Relaxed structures from a DFT study of the reaction Zn* + Al(CH3)3(g) → [1 Al in Zn's place, with 1 CH3 adsorbed]* + Zn(CH3)2(g) at a top Zn atom (originally bonded to 3 O) on bare wurtzite ZnO(10-10)

They can include metastable forms and reference structures, such as a clean host or a free molecule. Learned potentials proposed many of the starting structures, and made any amorphous part.

A slab (AlCH3O64Zn63), relaxed in r2SCAN+rVV10 with the first 64 atoms held:
132
Lattice="12.232 0 0 -5.4269 10.9622 0 0 0 30" pbc="T T F"
O 2.527 0.332 6
O 8.643 0.332 6
O 4.228 3.072 6
O 10.344 3.072 6
O -0.187 5.813 6
O 5.929 5.813 6
O 1.514 8.554 6
O 7.63 8.554 6
Zn 0.992 1.289 6.344
Zn 7.108 1.289 6.344
Zn 2.693 4.03 6.344
Zn 8.809 4.03 6.344
Zn -1.722 6.77 6.344
Zn 4.394 6.77 6.344
Zn -0.02 9.511 6.344
Zn 6.096 9.511 6.344
Zn 3.892 1.382 6.815
Zn 10.008 1.382 6.815
Zn -0.522 4.123 6.815
Zn 5.593 4.123 6.815
Zn 1.179 6.863 6.815
Zn 7.295 6.863 6.815
Zn -3.236 9.604 6.815
Zn 2.88 9.604 6.815
O 5.562 0.35 6.964
O 11.678 0.35 6.964
O 1.147 3.091 6.964
O 7.263 3.091 6.964
O 2.848 5.832 6.964
O 8.964 5.832 6.964
O -1.566 8.572 6.964
O 4.55 8.572 6.964
O 3.349 1.715 8.765
O 9.465 1.715 8.765
O -1.066 4.455 8.765
O 5.05 4.455 8.765
O 0.635 7.196 8.765
O 6.751 7.196 8.765
O -3.779 9.936 8.765
O 2.336 9.936 8.765
Zn 6.102 0.01 8.878
Zn 12.218 0.01 8.878
Zn 1.687 2.75 8.878
Zn 7.803 2.75 8.878
Zn 3.389 5.491 8.878
Zn 9.505 5.491 8.878
Zn -1.026 8.231 8.878
Zn 5.09 8.231 8.878
Zn 3.021 0.02 9.675
Zn 9.136 0.02 9.675
Zn 4.722 2.76 9.675
Zn 10.838 2.76 9.675
Zn 0.307 5.501 9.675
Zn 6.423 5.501 9.675
Zn 2.008 8.242 9.675
Zn 8.124 8.242 9.675
O 0.285 1.722 9.758
O 6.401 1.722 9.758
O 1.986 4.463 9.758
O 8.102 4.463 9.758
O -2.428 7.203 9.758
O 3.688 7.203 9.758
O -0.727 9.944 9.758
O 5.389 9.944 9.758
O 7.591 8.574 11.549
O 2.483 0.324 11.578
O 8.613 0.347 11.563
Zn 0.818 1.386 11.64
Zn 6.934 1.389 11.643
O 4.191 3.092 11.565
O 10.314 3.083 11.559
Zn 2.512 4.135 11.64
Zn 8.629 4.116 11.631
O -0.217 5.828 11.561
O 5.914 5.85 11.578
Zn -1.896 6.872 11.632
Zn 4.224 6.873 11.64
O 1.488 8.571 11.559
Zn -0.183 9.624 11.631
Zn 5.918 9.613 11.64
Zn 3.888 1.37 12.433
Zn 10.017 1.374 12.445
Zn -0.529 4.121 12.443
Zn 5.6 4.127 12.433
Zn 1.175 6.866 12.443
Zn 2.889 9.595 12.445
O 5.555 0.352 12.548
O 1.137 3.088 12.548
O 7.253 3.086 12.548
O 2.84 5.832 12.55
O 8.961 5.812 12.512
Zn 7.325 6.883 12.47
O -1.557 8.574 12.511
Zn -3.244 9.563 12.47
O 11.681 0.34 12.559
O 4.554 8.563 12.56
O 9.457 1.753 14.345
O 2.298 9.929 14.344
O 3.343 1.691 14.355
O -1.078 4.476 14.363
O 5.073 4.474 14.356
O 0.613 7.203 14.363
O 6.868 7.301 14.405
O -3.823 9.787 14.404
Zn 6.057 0.009 14.503
Zn 1.687 2.749 14.487
Zn 7.784 2.786 14.503
Zn 3.391 5.488 14.489
Zn 9.477 5.514 14.453
Zn -1.061 8.246 14.453
Zn 5.104 8.251 14.507
Zn 6.775 10.948 14.506
Zn -1.209 2.657 14.963
Zn 4.89 2.658 14.957
Zn 0.493 5.39 14.957
Zn 6.588 5.469 14.974
Zn 2.187 8.125 14.963
Zn -2.308 10.854 14.973
Zn 3.813 10.919 14.953
O -2.587 7.301 15.082
O 0.325 1.686 15.294
O 6.43 1.703 15.302
O 2.027 4.436 15.307
O 8.115 4.484 15.303
O 3.736 7.181 15.295
Al -4.056 8.211 15.323
O -0.746 9.924 15.303
O 5.349 9.966 15.287
C 7.672 8.52 17.185
H 6.696 8.999 17.291
H 7.65 7.578 17.742
H -3.824 9.155 17.691
